Relaxed crystal structures

Sc3PbO (Pm-3m), relaxed in r2SCAN+rVV10:
{"group": "Pm-3m", "cell": {"a": 4.446}, "sites": [["Sc", "3c", 0, 0.5, 0.5], ["Pb", "1a", 0, 0, 0], ["O", "1b", 0.5, 0.5, 0.5]]}

Sc3TlO (Pm-3m), relaxed in r2SCAN+rVV10:
{"group": "Pm-3m", "cell": {"a": 4.419}, "sites": [["Sc", "3c", 0, 0.5, 0.5], ["Tl", "1a", 0, 0, 0], ["O", "1b", 0.5, 0.5, 0.5]]}

Y3BiO (Pm-3m), relaxed in r2SCAN+rVV10:
{"group": "Pm-3m", "cell": {"a": 4.782}, "sites": [["Y", "3c", 0, 0.5, 0.5], ["Bi", "1a", 0, 0, 0], ["O", "1b", 0.5, 0.5, 0.5]]}
